Relaxed surfaces of CuPd5Se8 (F-43m)

Miller indices refer to the conventional cell with roughly a = 10.6 Å. A slab's termination, or an adsorbate's site, needn't be the most stable one. Unless it was free, the lattice is the bulk crystal's, which may come from another functional.

A (111) slab with O added as an adsorbate (4 Cu, 1 O, 20 Pd and 32 Se atoms), relaxed in RPBE with the first 39 atoms held:
57
Lattice="7.5711 0 0 0 13.1134 0 0 0 26.6435" pbc="T T F"
Pd 3.786 6.654 6.182
Se 2.008 5.526 7.536
Se 5.563 5.526 7.536
Se 1.697 12.124 7.525
Se 5.874 12.124 7.525
Se 0 2.029 7.557
Se 3.786 2.188 7.648
Se 3.786 8.708 7.585
Se 0 8.739 7.655
Pd 3.786 11.101 8.36
Pd 0 4.322 8.531
Pd 1.889 1.091 8.975
Pd 5.682 1.091 8.975
Pd 3.786 4.375 8.975
Pd 1.896 7.648 8.975
Pd 5.675 7.648 8.975
Pd 0 10.932 8.975
Se 0 0 10.312
Se 3.786 6.557 10.312
Se 3.786 0.16 10.466
Se 2.031 3.198 10.466
Se 5.54 3.198 10.466
Se 0 6.717 10.466
Se 1.754 9.755 10.466
Se 5.817 9.755 10.466
Cu 0 4.371 11.295
Cu 3.786 10.928 11.295
Pd 3.786 2.186 12.072
Pd 0 8.742 12.072
Pd 0 0 12.84
Pd 3.786 6.557 12.84
Se 2.064 1.192 13.683
Se 5.507 1.192 13.683
Se 3.786 4.173 13.683
Se 1.721 7.748 13.683
Se 5.85 7.748 13.683
Se 0 10.73 13.683
Se 0 4.371 13.783
Se 3.786 10.928 13.783
Pd 0 6.539 15.15
Pd 3.786 13.096 15.135
Pd 1.863 3.235 15.162
Pd 5.708 3.235 15.162
Pd 1.91 9.866 15.157
Pd 5.661 9.866 15.157
Cu 3.786 6.149 15.432
Cu 0 12.819 16.028
Se 3.786 2.153 16.448
Se 0 8.742 16.445
Se 0 2.08 16.509
Se 1.707 5.322 16.642
Se 5.864 5.322 16.642
Se 2.072 11.952 16.641
Se 5.499 11.952 16.641
Se 3.786 9.194 16.748
O 3.786 7.462 16.892
Pd 0 4.078 17.916

A (111) slab with O added as an adsorbate (4 Cu, 1 O, 20 Pd and 32 Se atoms), relaxed in RPBE with the first 39 atoms held:
57
Lattice="7.5711 0 0 0 13.1134 0 0 0 26.6435" pbc="T T F"
Pd 0 4.253 6.252
Se 1.814 5.403 7.518
Se 5.757 5.403 7.518
Se 3.786 8.997 7.456
Se 2.066 11.942 7.511
Se 5.505 11.942 7.511
Se 0 2.192 7.595
Se 3.786 2.185 7.69
Se 0 8.742 7.695
Cu 3.786 6.705 7.76
Cu 0 12.91 7.944
Pd 3.786 0.004 8.986
Pd 1.896 3.276 8.986
Pd 5.675 3.276 8.986
Pd 0 6.561 8.986
Pd 1.889 9.833 8.986
Pd 5.682 9.833 8.986
Se 0 4.371 10.361
Se 3.786 10.928 10.361
Se 2.064 1.192 10.461
Se 5.507 1.192 10.461
Se 3.786 4.173 10.461
Se 1.721 7.748 10.461
Se 5.85 7.748 10.461
Se 0 10.73 10.461
Pd 0 0 11.303
Pd 3.786 6.557 11.303
Pd 3.786 2.186 12.072
Pd 0 8.742 12.072
Cu 0 4.371 12.849
Cu 3.786 10.928 12.849
Se 3.786 0.16 13.678
Se 2.031 3.198 13.678
Se 5.54 3.198 13.678
Se 0 6.717 13.678
Se 1.754 9.755 13.678
Se 5.817 9.755 13.678
Se 0 0 13.831
Se 3.786 6.557 13.831
Pd 3.786 4.389 15.146
Pd 1.863 1.109 15.15
Pd 5.707 1.109 15.15
Pd 1.947 7.654 15.187
Pd 5.624 7.654 15.187
Pd 0 10.998 15.199
Pd -0.001 4.512 15.58
Pd 3.785 11.229 15.948
Se 0 8.755 16.423
Se 0 2.188 16.508
Se 3.785 2.197 16.471
Se 3.786 8.809 16.568
Se 2.079 5.556 16.651
Se 5.491 5.557 16.651
Se 1.654 12.201 16.677
Se 5.917 12.201 16.677
Pd 3.785 6.797 18.01
O 0 8.699 18.096

A (111) slab (4 Cu, 20 Pd and 32 Se atoms), relaxed in RPBE with the first 39 atoms held:
56
Lattice="7.5711 0 0 0 13.1134 0 0 0 26.6435" pbc="T T F"
Pd 3.786 6.654 6.182
Se 2.008 5.526 7.536
Se 5.563 5.526 7.536
Se 1.697 12.124 7.525
Se 5.874 12.124 7.525
Se 0 2.029 7.557
Se 3.786 2.188 7.648
Se 3.786 8.708 7.585
Se 0 8.739 7.655
Pd 3.786 11.101 8.36
Pd 0 4.322 8.531
Pd 1.889 1.091 8.975
Pd 5.682 1.091 8.975
Pd 3.786 4.375 8.975
Pd 1.896 7.648 8.975
Pd 5.675 7.648 8.975
Pd 0 10.932 8.975
Se 0 0 10.312
Se 3.786 6.557 10.312
Se 3.786 0.16 10.466
Se 2.031 3.198 10.466
Se 5.54 3.198 10.466
Se 0 6.717 10.466
Se 1.754 9.755 10.466
Se 5.817 9.755 10.466
Cu 0 4.371 11.295
Cu 3.786 10.928 11.295
Pd 3.786 2.186 12.072
Pd 0 8.742 12.072
Pd 0 0 12.84
Pd 3.786 6.557 12.84
Se 2.064 1.192 13.683
Se 5.507 1.192 13.683
Se 3.786 4.173 13.683
Se 1.721 7.748 13.683
Se 5.85 7.748 13.683
Se 0 10.73 13.683
Se 0 4.371 13.783
Se 3.786 10.928 13.783
Pd 1.889 3.267 15.15
Pd 5.682 3.267 15.15
Pd 0 6.555 15.15
Pd 1.905 9.851 15.145
Pd 5.666 9.851 15.145
Pd 3.786 13.098 15.137
Cu 0 12.924 16.195
Cu 3.786 6.713 16.347
Se 3.786 2.17 16.44
Se 0 8.75 16.43
Se 0 2.211 16.567
Se 1.822 5.393 16.612
Se 5.749 5.393 16.612
Se 2.065 11.95 16.627
Se 5.506 11.95 16.627
Se 3.786 9.005 16.682
Pd 0 4.294 17.902
